Relaxed structures from a DFT study of La on Mo's site in free-standing monolayer 2H-MoS2

They can include metastable forms and reference structures, such as a clean host or a free molecule. Learned potentials proposed many of the starting structures, and made any amorphous part.

A slab (LaMo35S72, charge +2, net moment 1 μB), relaxed in r2SCAN+rVV10:
108
Lattice="19.0338 0 0 -9.5169 16.4837 0 0 0 19" pbc="T T F"
S -0.017 2.506 7.707
S -7.359 15.218 7.707
S 7.404 15.263 7.705
S 3.145 1.817 7.984
S 15.839 1.86 7.966
S -1.659 4.83 8.029
S 1.642 4.822 8.022
S -6.167 12.634 8.03
S 6.19 12.66 8.017
S 9.53 12.776 7.964
S -4.523 15.494 8.022
S 4.542 15.511 8.017
S 6.379 1.838 8.084
S 9.516 1.831 8.123
S 12.641 1.842 8.082
S 4.783 4.604 8.084
S 7.941 4.584 8.119
S 11.092 4.588 8.124
S 14.243 4.618 8.095
S 6.345 7.324 8.124
S 9.52 7.31 8.124
S 12.69 7.326 8.136
S -3.188 7.391 8.142
S -0.002 7.432 8.126
S 3.186 7.386 8.13
S -4.71 10.028 8.142
S 4.718 10.035 8.126
S 7.916 10.024 8.082
S 11.123 10.023 8.095
S -3.083 12.766 8.126
S 3.094 12.774 8.115
S -1.528 15.548 8.13
S 1.534 15.551 8.126
S -1.57 10.083 8.163
S 1.573 10.085 8.156
S 0.004 12.802 8.156
La 0.038 0.023 8.634
Mo -1.622 2.949 9.463
Mo 1.597 2.965 9.485
Mo -7.783 13.605 9.462
Mo 7.8 13.63 9.462
Mo -6.154 16.383 9.487
Mo 6.186 16.416 9.465
Mo 4.749 2.74 9.595
Mo 14.267 2.747 9.596
Mo -0.002 5.584 9.629
Mo 9.514 10.978 9.596
Mo -4.683 13.69 9.629
Mo 4.697 13.7 9.615
Mo 6.399 0.002 9.655
Mo 9.519 0.008 9.697
Mo 12.637 0.007 9.65
Mo 7.932 2.75 9.671
Mo 11.095 2.753 9.674
Mo 3.203 5.542 9.655
Mo 6.348 5.493 9.672
Mo 9.514 5.492 9.685
Mo 12.679 5.497 9.683
Mo 15.826 5.551 9.668
Mo 4.767 8.239 9.698
Mo 7.933 8.23 9.675
Mo 11.1 8.23 9.683
Mo 14.268 8.237 9.716
Mo -1.59 8.268 9.719
Mo 1.593 8.27 9.712
Mo 6.324 10.939 9.651
Mo 12.721 10.929 9.668
Mo -3.152 10.972 9.719
Mo 0.004 10.991 9.733
Mo 3.161 10.978 9.706
Mo -1.559 13.728 9.712
Mo 1.571 13.73 9.706
S 7.89 15.545 10.832
S 0.003 1.922 10.851
S -7.856 15.529 10.85
S 3.084 1.782 11.033
S 15.937 1.798 11.028
S 9.525 12.896 11.029
S 6.334 12.807 11.146
S 4.739 15.562 11.148
S 6.31 1.848 11.198
S 9.514 1.849 11.246
S 12.714 1.845 11.201
S 4.756 4.538 11.198
S 14.272 4.542 11.208
S -1.593 4.614 11.163
S 1.591 4.63 11.17
S 7.925 4.574 11.237
S 11.099 4.575 11.243
S 6.359 7.313 11.246
S 9.512 7.322 11.243
S 7.955 10.086 11.202
S 11.071 10.087 11.208
S -6.322 12.798 11.161
S 3.175 12.822 11.246
S -4.713 15.546 11.17
S -3.184 7.331 11.272
S 0.004 7.341 11.257
S 3.189 7.329 11.257
S 12.669 7.313 11.26
S -4.76 10.061 11.273
S -1.581 10.076 11.295
S 1.596 10.078 11.288
S 4.77 10.066 11.254
S -3.158 12.816 11.257
S 0.009 12.826 11.288
S -1.575 15.58 11.256
S 1.586 15.581 11.253

A slab (LaMo35S72, net moment 1 μB), relaxed in r2SCAN+rVV10:
108
Lattice="19.0338 0 0 -9.5169 16.4837 0 0 0 19" pbc="T T F"
S 6.333 1.841 7.848
S 9.519 1.844 7.823
S 12.704 1.841 7.848
S 4.763 4.563 7.845
S 7.933 4.578 7.824
S 11.104 4.578 7.824
S 14.274 4.563 7.845
S -3.181 7.35 7.803
S 3.184 7.35 7.803
S 6.357 7.32 7.816
S 9.519 7.323 7.82
S 12.68 7.32 7.816
S 0.002 7.366 7.805
S -4.747 10.061 7.804
S -1.581 10.083 7.789
S 1.585 10.083 7.789
S 4.75 10.061 7.804
S 7.946 10.077 7.843
S 11.091 10.077 7.843
S -3.147 12.811 7.811
S 0.002 12.823 7.793
S 3.15 12.811 7.811
S -1.567 15.572 7.812
S 1.57 15.572 7.812
S -1.602 4.667 7.856
S 1.606 4.667 7.856
S -6.293 12.772 7.869
S 6.296 12.772 7.869
S -4.686 15.547 7.866
S 4.689 15.547 7.865
S 3.122 1.809 7.956
S 15.915 1.809 7.956
S 0.002 2.052 7.975
S 9.519 12.866 7.955
S -7.765 15.473 7.99
S 7.768 15.473 7.989
Mo 9.519 0.003 9.373
Mo 4.762 2.75 9.429
Mo 7.936 2.753 9.386
Mo 11.101 2.753 9.386
Mo 14.275 2.75 9.429
Mo 6.353 5.497 9.382
Mo 9.519 5.494 9.378
Mo 12.685 5.497 9.382
Mo -3.2 5.56 9.39
Mo 0.002 5.592 9.405
Mo 3.203 5.56 9.39
Mo -4.758 8.245 9.364
Mo 4.762 8.245 9.364
Mo 7.935 8.233 9.381
Mo 11.102 8.233 9.381
Mo -1.588 8.274 9.359
Mo 1.591 8.274 9.359
Mo -6.307 10.934 9.392
Mo 6.311 10.934 9.392
Mo -3.151 10.979 9.362
Mo 0.002 10.995 9.35
Mo 3.154 10.979 9.362
Mo 9.519 10.979 9.428
Mo -4.684 13.695 9.412
Mo -1.563 13.729 9.366
Mo 1.566 13.729 9.366
Mo 4.687 13.695 9.412
Mo -3.111 16.482 9.399
Mo 3.114 16.482 9.399
Mo -1.608 2.948 9.494
Mo 1.612 2.948 9.494
Mo -7.798 13.628 9.502
Mo 7.802 13.628 9.502
Mo -6.184 16.409 9.496
Mo 6.187 16.409 9.496
La 0.002 0.033 9.902
S 9.519 1.834 10.937
S 7.939 4.585 10.938
S 11.098 4.585 10.938
S 6.346 7.327 10.931
S 9.519 7.317 10.936
S 12.691 7.327 10.931
S -3.18 7.383 10.933
S 0.002 7.415 10.938
S 3.184 7.383 10.933
S -4.718 10.042 10.935
S 4.722 10.042 10.935
S -1.571 10.086 10.919
S 1.575 10.086 10.919
S -3.104 12.783 10.944
S 0.002 12.808 10.923
S 3.107 12.783 10.944
S -1.539 15.553 10.94
S 1.543 15.553 10.94
S 3.171 1.841 11.001
S 6.373 1.839 10.96
S 12.664 1.839 10.96
S 15.867 1.841 11.001
S 4.777 4.605 10.955
S 14.26 4.605 10.955
S -1.631 4.781 10.994
S 1.635 4.781 10.994
S 7.92 10.041 10.955
S 11.117 10.041 10.955
S -6.209 12.686 10.993
S 6.212 12.686 10.993
S 9.518 12.793 11.009
S -4.582 15.515 10.999
S 4.585 15.515 10.999
S 0.002 2.371 11.211
S -7.507 15.311 11.21
S 7.51 15.311 11.21

A slab (LaMo35S72, net moment 3 μB), relaxed in r2SCAN+rVV10:
108
Lattice="19.0338 0 0 -9.5169 16.4837 0 0 0 19" pbc="T T F"
S 0.002 2.339 7.782
S -7.49 15.315 7.782
S 7.494 15.315 7.782
S 3.176 1.833 8.009
S 15.862 1.833 8.009
S -1.626 4.76 8.013
S 1.631 4.76 8.013
S -6.208 12.695 8.013
S 6.212 12.695 8.013
S 9.519 12.82 8.009
S -4.579 15.515 8.013
S 4.584 15.515 8.013
S 6.374 1.837 8.053
S 9.519 1.832 8.076
S 12.664 1.837 8.053
S 4.778 4.601 8.053
S 7.94 4.584 8.072
S 11.098 4.584 8.072
S 14.26 4.601 8.053
S 6.347 7.327 8.076
S 9.519 7.319 8.072
S 12.691 7.327 8.076
S -3.179 7.374 8.074
S 0.002 7.404 8.068
S 3.183 7.374 8.074
S -4.719 10.043 8.074
S 4.724 10.043 8.074
S 7.923 10.048 8.053
S 11.115 10.048 8.053
S -1.571 10.082 8.088
S 1.575 10.082 8.088
S -3.103 12.783 8.068
S 0.002 12.806 8.088
S 3.107 12.783 8.068
S -1.539 15.552 8.074
S 1.543 15.552 8.074
La 0.002 0.001 9.112
Mo -1.604 2.928 9.516
Mo 1.609 2.928 9.516
Mo -7.783 13.629 9.516
Mo 7.787 13.629 9.516
Mo -6.176 16.412 9.516
Mo 6.181 16.412 9.516
Mo 9.519 0.002 9.642
Mo 4.764 2.75 9.582
Mo 7.937 2.752 9.626
Mo 11.101 2.752 9.626
Mo 14.274 2.75 9.582
Mo -3.196 5.549 9.616
Mo 3.2 5.549 9.616
Mo 6.353 5.497 9.626
Mo 9.519 5.495 9.631
Mo 12.685 5.497 9.626
Mo 0.002 5.579 9.6
Mo -4.757 8.242 9.642
Mo 4.762 8.242 9.642
Mo 7.935 8.237 9.626
Mo 11.104 8.237 9.626
Mo -1.586 8.267 9.647
Mo 1.591 8.267 9.647
Mo -6.309 10.941 9.616
Mo 6.313 10.941 9.616
Mo -3.15 10.976 9.647
Mo 3.154 10.976 9.647
Mo 9.519 10.986 9.582
Mo -4.683 13.695 9.6
Mo -1.561 13.727 9.647
Mo 1.566 13.727 9.647
Mo 4.688 13.695 9.6
Mo -3.11 16.48 9.616
Mo 3.115 16.48 9.616
Mo 0.002 10.99 9.658
S 0.002 2.023 11.04
S -7.763 15.473 11.04
S 7.767 15.473 11.04
S 3.126 1.804 11.056
S 15.912 1.804 11.056
S -1.598 4.651 11.15
S 1.603 4.651 11.15
S -6.288 12.773 11.15
S 9.519 12.877 11.056
S -4.687 15.545 11.15
S 6.334 1.842 11.164
S 9.519 1.844 11.191
S 12.704 1.842 11.164
S 4.763 4.563 11.164
S 7.934 4.58 11.186
S 11.105 4.58 11.185
S 14.276 4.563 11.164
S -3.179 7.342 11.201
S 3.184 7.342 11.202
S 6.357 7.321 11.191
S 9.519 7.326 11.185
S 12.681 7.321 11.19
S 0.002 7.356 11.2
S -4.748 10.059 11.201
S -1.58 10.076 11.218
S 1.585 10.076 11.218
S 4.752 10.059 11.202
S 7.948 10.08 11.164
S 11.09 10.08 11.164
S -3.145 12.807 11.2
S 0.002 12.817 11.218
S 3.149 12.807 11.2
S 6.292 12.773 11.15
S 4.691 15.545 11.15
S -1.566 15.569 11.201
S 1.571 15.569 11.201

A slab (LaMo35S72, charge +1, net moment 2 μB), relaxed in r2SCAN+rVV10:
108
Lattice="19.0338 0 0 -9.5169 16.4837 0 0 0 19" pbc="T T F"
S -1.584 10.074 7.744
S 1.587 10.074 7.744
S 0.001 12.82 7.744
S 6.324 1.846 7.819
S 9.518 1.849 7.779
S 12.712 1.846 7.819
S 4.761 4.553 7.82
S 7.932 4.579 7.787
S 11.104 4.579 7.787
S 14.275 4.553 7.819
S -3.183 7.335 7.768
S 0.002 7.345 7.773
S 3.186 7.334 7.768
S 6.36 7.318 7.78
S 9.518 7.326 7.787
S 12.676 7.318 7.779
S -4.756 10.059 7.768
S 4.759 10.059 7.768
S 7.955 10.085 7.819
S 11.081 10.085 7.819
S -3.155 12.812 7.773
S 3.158 12.812 7.774
S -1.572 15.575 7.768
S 1.574 15.575 7.768
S -1.597 4.632 7.852
S 1.599 4.631 7.852
S -6.304 12.784 7.852
S 6.307 12.784 7.852
S -4.706 15.553 7.852
S 4.708 15.552 7.852
S 3.113 1.797 7.967
S 15.925 1.796 7.967
S 9.518 12.891 7.967
S 0.001 1.961 8.086
S -7.818 15.504 8.085
S 7.821 15.504 8.086
Mo 9.518 0.005 9.326
Mo 7.938 2.754 9.35
Mo 11.099 2.754 9.349
Mo 6.354 5.497 9.35
Mo 9.518 5.495 9.342
Mo 12.682 5.497 9.349
Mo 4.764 8.24 9.327
Mo 7.934 8.234 9.35
Mo 11.102 8.234 9.349
Mo 14.272 8.24 9.326
Mo -1.588 8.267 9.319
Mo 1.591 8.267 9.32
Mo -3.151 10.974 9.319
Mo 0.001 10.989 9.302
Mo 3.154 10.974 9.32
Mo -1.562 13.728 9.319
Mo 1.564 13.727 9.319
Mo 6.41 0 9.365
Mo 12.627 0.001 9.365
Mo 4.764 2.75 9.417
Mo 14.272 2.75 9.417
Mo -3.203 5.55 9.365
Mo 0.001 5.582 9.391
Mo 3.205 5.55 9.366
Mo -6.311 10.934 9.365
Mo 6.314 10.934 9.366
Mo 9.518 10.984 9.417
Mo -4.682 13.693 9.39
Mo 4.684 13.693 9.391
Mo -1.607 2.938 9.518
Mo 1.61 2.937 9.519
Mo -7.776 13.622 9.518
Mo 7.779 13.622 9.519
Mo -6.167 16.409 9.518
Mo 6.17 16.408 9.518
La 0.003 0 10.166
S 6.387 1.839 10.933
S 9.518 1.832 10.898
S 12.65 1.839 10.933
S 4.786 4.611 10.933
S 7.942 4.585 10.904
S 11.094 4.585 10.904
S 14.25 4.611 10.933
S 6.346 7.326 10.899
S 9.518 7.315 10.904
S 12.691 7.326 10.898
S -3.183 7.384 10.897
S 0.001 7.42 10.905
S 3.185 7.384 10.897
S -4.713 10.035 10.897
S 4.716 10.035 10.897
S 7.918 10.035 10.933
S 11.119 10.035 10.932
S -1.57 10.083 10.875
S 1.572 10.083 10.875
S -3.09 12.774 10.905
S 0.001 12.803 10.875
S 3.093 12.774 10.905
S -1.529 15.55 10.897
S 1.532 15.55 10.897
S 3.19 1.841 11.02
S 15.848 1.841 11.019
S -1.643 4.799 10.985
S 1.644 4.798 10.986
S -6.182 12.662 10.985
S 6.185 12.662 10.986
S 9.519 12.802 11.019
S -4.539 15.508 10.985
S 4.541 15.508 10.985
S 0 2.427 11.256
S -7.414 15.27 11.256
S 7.417 15.272 11.256

A slab (LaMo35S72, charge +1), relaxed in r2SCAN+rVV10:
108
Lattice="19.0338 0 0 -9.5169 16.4837 0 0 0 19" pbc="T T F"
S -3.179 7.339 7.729
S 12.667 7.311 7.747
S -4.749 10.057 7.729
S -1.568 10.08 7.718
S 1.607 10.085 7.735
S 0.024 12.828 7.735
S 6.304 1.842 7.818
S 9.51 1.843 7.777
S 12.706 1.836 7.816
S 4.75 4.535 7.819
S 14.267 4.546 7.798
S -1.602 4.617 7.843
S 7.917 4.568 7.783
S 11.091 4.57 7.771
S 1.592 4.658 7.825
S 3.193 7.337 7.764
S 6.353 7.311 7.779
S 9.505 7.317 7.771
S 0.009 7.354 7.751
S 4.775 10.072 7.773
S 7.945 10.081 7.817
S 11.072 10.079 7.799
S -6.316 12.784 7.843
S -3.141 12.809 7.751
S 3.189 12.827 7.781
S -4.684 15.528 7.824
S -1.564 15.576 7.763
S 1.596 15.578 7.772
S 6.349 12.812 7.884
S 4.755 15.572 7.883
S 3.074 1.771 7.964
S 15.919 1.809 7.971
S 9.529 12.877 7.972
S 0.003 1.964 8.102
S -7.811 15.5 8.103
S 7.899 15.547 8.151
Mo 9.525 0.003 9.326
Mo 7.924 2.744 9.348
Mo 11.092 2.752 9.343
Mo 6.34 5.486 9.348
Mo 9.509 5.488 9.33
Mo 12.674 5.496 9.324
Mo -3.211 5.565 9.332
Mo 4.767 8.243 9.327
Mo 7.932 8.226 9.344
Mo 11.099 8.224 9.324
Mo 14.273 8.238 9.287
Mo -1.587 8.271 9.289
Mo 1.595 8.274 9.306
Mo -6.3 10.917 9.333
Mo -3.144 10.969 9.289
Mo 0.012 10.993 9.286
Mo 3.169 10.984 9.321
Mo -1.551 13.723 9.306
Mo 1.582 13.731 9.32
Mo 12.642 0.005 9.374
Mo 4.734 2.73 9.412
Mo 14.258 2.751 9.412
Mo 3.197 5.544 9.359
Mo -0.005 5.595 9.371
Mo 6.328 10.942 9.375
Mo 9.514 10.969 9.414
Mo -4.671 13.677 9.371
Mo 4.711 13.706 9.408
Mo -3.114 16.476 9.358
Mo -1.645 2.935 9.539
Mo 1.57 2.983 9.49
Mo -7.795 13.587 9.54
Mo 7.843 13.656 9.547
Mo -6.144 16.348 9.491
Mo 6.232 16.443 9.547
La 0.101 0.052 10.25
S -1.567 10.081 10.849
S 6.362 1.83 10.928
S 9.513 1.829 10.894
S 12.639 1.844 10.934
S 4.768 4.59 10.929
S 7.935 4.578 10.898
S 11.092 4.588 10.889
S 14.243 4.627 10.907
S 6.343 7.319 10.895
S 9.522 7.307 10.889
S 12.693 7.325 10.867
S -3.187 7.394 10.864
S -0.005 7.432 10.884
S 3.183 7.384 10.888
S -4.704 10.023 10.864
S 4.725 10.041 10.901
S 7.919 10.02 10.935
S 11.131 10.017 10.908
S 1.577 10.088 10.865
S -3.08 12.759 10.884
S 0.011 12.802 10.865
S 3.11 12.782 10.912
S -1.527 15.543 10.887
S 1.544 15.551 10.9
S 3.095 1.783 10.99
S 15.811 1.888 11.041
S -1.667 4.831 10.962
S 1.625 4.816 10.98
S -6.163 12.621 10.963
S 6.221 12.685 10.995
S 9.543 12.746 11.042
S -4.528 15.478 10.98
S 4.58 15.525 10.994
S -0.046 2.493 11.273
S -7.374 15.193 11.275
S 7.491 15.313 11.282

A slab (LaMo35S72, charge +1, net moment 2 μB), relaxed in HSE06:
108
Lattice="18.902 0 0 -9.451 16.3696 0 0 0 19" pbc="T T F"
S -1.573 10.003 7.746
S 1.577 10.003 7.747
S 0.001 12.731 7.746
S 6.279 1.833 7.824
S 9.452 1.835 7.782
S 12.626 1.832 7.824
S 4.727 4.52 7.825
S 7.877 4.547 7.789
S 11.028 4.546 7.788
S 14.177 4.519 7.824
S -3.16 7.282 7.771
S 0.002 7.291 7.778
S 3.163 7.282 7.773
S 6.316 7.266 7.784
S 9.452 7.275 7.789
S 12.588 7.266 7.782
S -4.724 9.99 7.771
S 4.726 9.989 7.773
S 7.9 10.016 7.826
S 11.003 10.016 7.825
S -3.136 12.723 7.777
S 3.138 12.722 7.778
S -1.562 15.466 7.771
S 1.564 15.465 7.771
S -1.584 4.598 7.86
S 1.589 4.596 7.861
S -6.262 12.697 7.86
S 6.264 12.696 7.862
S -4.676 15.444 7.859
S 4.676 15.443 7.86
S 3.09 1.782 7.982
S 15.818 1.78 7.983
S 9.453 12.803 7.983
S 0.001 1.95 8.103
S -7.763 15.395 8.101
S 7.762 15.393 8.104
Mo 9.452 0.003 9.321
Mo 7.884 2.734 9.344
Mo 11.022 2.734 9.344
Mo 6.311 5.458 9.345
Mo 9.452 5.456 9.335
Mo 12.595 5.458 9.344
Mo -1.577 8.209 9.314
Mo 1.58 8.209 9.315
Mo 4.73 8.182 9.323
Mo 7.88 8.176 9.345
Mo 11.025 8.175 9.344
Mo 14.174 8.182 9.32
Mo -3.129 10.897 9.314
Mo 0.001 10.912 9.296
Mo 3.132 10.897 9.316
Mo -1.551 13.631 9.314
Mo 1.553 13.631 9.315
Mo 4.735 2.732 9.417
Mo 14.171 2.731 9.416
Mo -3.18 5.512 9.362
Mo 0.002 5.544 9.39
Mo 3.183 5.512 9.364
Mo -6.266 10.858 9.363
Mo 6.268 10.857 9.365
Mo 9.452 10.903 9.417
Mo -4.648 13.597 9.389
Mo 4.65 13.596 9.391
Mo -3.085 16.367 9.362
Mo 3.087 16.368 9.363
Mo -1.595 2.924 9.524
Mo 1.601 2.92 9.525
Mo -7.719 13.523 9.524
Mo 7.721 13.523 9.526
Mo -6.12 16.293 9.524
Mo 6.121 16.288 9.525
La -9.448 16.367 10.183
S 6.347 1.825 10.921
S 9.453 1.818 10.884
S 12.558 1.826 10.921
S 4.756 4.582 10.923
S 7.889 4.553 10.89
S 11.017 4.553 10.889
S 14.15 4.581 10.921
S -3.161 7.334 10.884
S 3.163 7.334 10.886
S 6.302 7.275 10.885
S 9.453 7.261 10.89
S 12.603 7.275 10.884
S 0.001 7.371 10.894
S -4.679 9.963 10.884
S -1.558 10.012 10.861
S 1.56 10.012 10.862
S 4.681 9.963 10.887
S 7.861 9.96 10.923
S 11.044 9.96 10.922
S -3.066 12.683 10.893
S 0.001 12.713 10.861
S 3.068 12.683 10.895
S -1.517 15.44 10.884
S 1.518 15.44 10.885
S 3.177 1.831 11.015
S 15.731 1.831 11.013
S -1.633 4.774 10.979
S 1.635 4.771 10.981
S -6.133 12.568 10.979
S 6.136 12.568 10.981
S 9.454 12.703 11.016
S -4.5 15.397 10.979
S 4.5 15.397 10.98
S -0.001 2.425 11.253
S -7.348 15.156 11.253
S 7.35 15.158 11.254

A slab (LaMo35S72, charge +1), relaxed in HSE06:
108
Lattice="18.902 0 0 -9.451 16.3696 0 0 0 19" pbc="T T F"
S -3.161 7.286 7.727
S 12.575 7.259 7.746
S -4.72 9.988 7.727
S -1.56 10.011 7.717
S 1.594 10.017 7.737
S 0.022 12.741 7.737
S 6.255 1.829 7.822
S 9.44 1.829 7.781
S 12.614 1.822 7.82
S 4.713 4.501 7.822
S 7.857 4.535 7.785
S 11.009 4.537 7.771
S 14.163 4.511 7.801
S -1.592 4.578 7.849
S 1.577 4.627 7.827
S 0.005 7.302 7.751
S 3.168 7.287 7.766
S 6.305 7.259 7.781
S 9.434 7.264 7.771
S 4.739 10.004 7.776
S 7.885 10.011 7.82
S 10.99 10.008 7.801
S -6.282 12.7 7.849
S -3.124 12.721 7.751
S 3.169 12.741 7.786
S -4.655 15.42 7.826
S -1.556 15.468 7.766
S 1.584 15.47 7.776
S 6.308 12.726 7.894
S 4.725 15.467 7.894
S 3.046 1.758 7.974
S 15.806 1.796 7.983
S 9.459 12.788 7.983
S 0.002 1.948 8.12
S -7.763 15.396 8.12
S 7.848 15.443 8.176
Mo 9.456 0.001 9.32
Mo 7.864 2.724 9.342
Mo 11.01 2.733 9.337
Mo 6.292 5.447 9.342
Mo 9.439 5.448 9.323
Mo -3.191 5.527 9.325
Mo 12.581 5.457 9.316
Mo -1.58 8.215 9.28
Mo 1.58 8.217 9.299
Mo 4.73 8.187 9.321
Mo 7.873 8.167 9.337
Mo 11.018 8.165 9.315
Mo 14.171 8.181 9.276
Mo -6.259 10.841 9.325
Mo -3.126 10.892 9.28
Mo 0.009 10.917 9.279
Mo 3.144 10.909 9.316
Mo -1.544 13.627 9.299
Mo 1.569 13.636 9.316
Mo 12.55 0.005 9.373
Mo 4.7 2.712 9.408
Mo 14.152 2.732 9.41
Mo 3.17 5.506 9.354
Mo -0.007 5.558 9.366
Mo 6.28 10.864 9.373
Mo 9.443 10.888 9.41
Mo -4.641 13.583 9.366
Mo 4.676 13.612 9.408
Mo -3.096 16.36 9.354
Mo -1.643 2.916 9.544
Mo 1.554 2.971 9.488
Mo -7.748 13.487 9.544
Mo -6.101 16.228 9.488
Mo 7.788 13.563 9.555
Mo 6.189 16.33 9.555
La 0.1 0.057 10.287
S -3.169 7.344 10.846
S 12.602 7.275 10.849
S -4.675 9.952 10.846
S -1.56 10.011 10.831
S 6.316 1.816 10.915
S 9.442 1.816 10.88
S 12.543 1.832 10.923
S 7.877 4.547 10.884
S 4.732 4.56 10.915
S 11.011 4.557 10.874
S 14.139 4.6 10.892
S -1.661 4.805 10.949
S 3.157 7.336 10.874
S 6.295 7.268 10.88
S 9.453 7.255 10.874
S -0.01 7.383 10.868
S 7.858 9.945 10.923
S 11.054 9.943 10.892
S 1.562 10.018 10.85
S 4.687 9.971 10.888
S -6.12 12.528 10.949
S -3.061 12.667 10.868
S 0.006 12.712 10.85
S 3.085 12.693 10.901
S -1.519 15.434 10.874
S 1.528 15.441 10.888
S 3.068 1.77 10.979
S 15.688 1.884 11.038
S 1.611 4.791 10.971
S 6.173 12.591 10.987
S 9.476 12.641 11.038
S -4.495 15.367 10.97
S 4.54 15.418 10.988
S -0.051 2.501 11.27
S -7.31 15.073 11.27
S 7.424 15.198 11.283

A slab (LaMo35S72, charge +1), relaxed in HSE06:
108
Lattice="18.902 0 0 -9.451 16.3696 0 0 0 19" pbc="T T F"
S -1.572 10.004 7.733
S 1.579 10.006 7.733
S 0.006 12.732 7.733
S 6.271 1.832 7.81
S 9.45 1.834 7.77
S 12.623 1.831 7.814
S 4.723 4.512 7.81
S 7.873 4.544 7.777
S 11.025 4.545 7.777
S 14.175 4.521 7.814
S 1.58 4.611 7.84
S -3.161 7.282 7.757
S -0.001 7.293 7.764
S 3.164 7.284 7.759
S 6.315 7.265 7.77
S 9.45 7.273 7.777
S 12.586 7.265 7.77
S -4.724 9.989 7.757
S 4.731 9.994 7.759
S 7.899 10.014 7.814
S 11.004 10.013 7.815
S -3.134 12.719 7.764
S 3.147 12.728 7.766
S -4.666 15.43 7.84
S -1.559 15.465 7.759
S 1.571 15.467 7.759
S -1.588 4.586 7.853
S -6.272 12.699 7.853
S 6.281 12.709 7.855
S 4.698 15.452 7.855
S 3.067 1.768 7.973
S 15.808 1.787 7.974
S 9.453 12.794 7.974
S 0.005 1.941 8.108
S -7.765 15.4 8.108
S 7.806 15.418 8.106
Mo 9.455 0.003 9.308
Mo 7.877 2.73 9.332
Mo 11.017 2.734 9.333
Mo 3.181 5.508 9.348
Mo 6.304 5.454 9.331
Mo 9.449 5.454 9.324
Mo 12.591 5.457 9.333
Mo -1.578 8.21 9.301
Mo 1.579 8.211 9.301
Mo 4.732 8.184 9.308
Mo 7.878 8.172 9.333
Mo 11.023 8.173 9.333
Mo 14.175 8.182 9.307
Mo -3.128 10.895 9.301
Mo 0.004 10.914 9.282
Mo 3.136 10.9 9.301
Mo -1.548 13.629 9.301
Mo 1.558 13.633 9.301
Mo -3.088 16.368 9.348
Mo 4.723 2.725 9.4
Mo 14.164 2.734 9.408
Mo -3.182 5.515 9.351
Mo -0.001 5.548 9.378
Mo -6.264 10.854 9.352
Mo 6.272 10.862 9.352
Mo 9.451 10.897 9.408
Mo -4.645 13.592 9.378
Mo 4.661 13.602 9.379
Mo 3.093 16.368 9.352
Mo -1.616 2.913 9.528
Mo 1.576 2.947 9.504
Mo -7.734 13.511 9.528
Mo 7.744 13.53 9.521
Mo -6.108 16.258 9.505
Mo 6.14 16.309 9.521
La 0.01 0.003 10.218
S -1.556 10.013 10.848
S 1.563 10.014 10.848
S 0.005 12.714 10.848
S 6.335 1.824 10.907
S 9.449 1.816 10.872
S 12.552 1.824 10.911
S 4.749 4.572 10.908
S 7.884 4.55 10.877
S 11.013 4.552 10.878
S 14.146 4.586 10.91
S -3.161 7.336 10.872
S 3.164 7.334 10.869
S 6.299 7.272 10.872
S 9.451 7.259 10.879
S 12.603 7.275 10.871
S 0 7.375 10.88
S -4.676 9.961 10.872
S 4.684 9.967 10.872
S 7.857 9.956 10.911
S 11.046 9.955 10.911
S -3.063 12.679 10.881
S 3.076 12.687 10.88
S -1.515 15.44 10.869
S 1.524 15.44 10.872
S 3.138 1.81 10.989
S 15.71 1.839 11.016
S -1.636 4.773 10.971
S 1.632 4.784 10.967
S -6.133 12.563 10.971
S 6.147 12.579 10.968
S 9.449 12.683 11.016
S -4.49 15.388 10.967
S 4.517 15.401 10.968
S 0.002 2.445 11.261
S -7.33 15.145 11.262
S 7.362 15.162 11.267
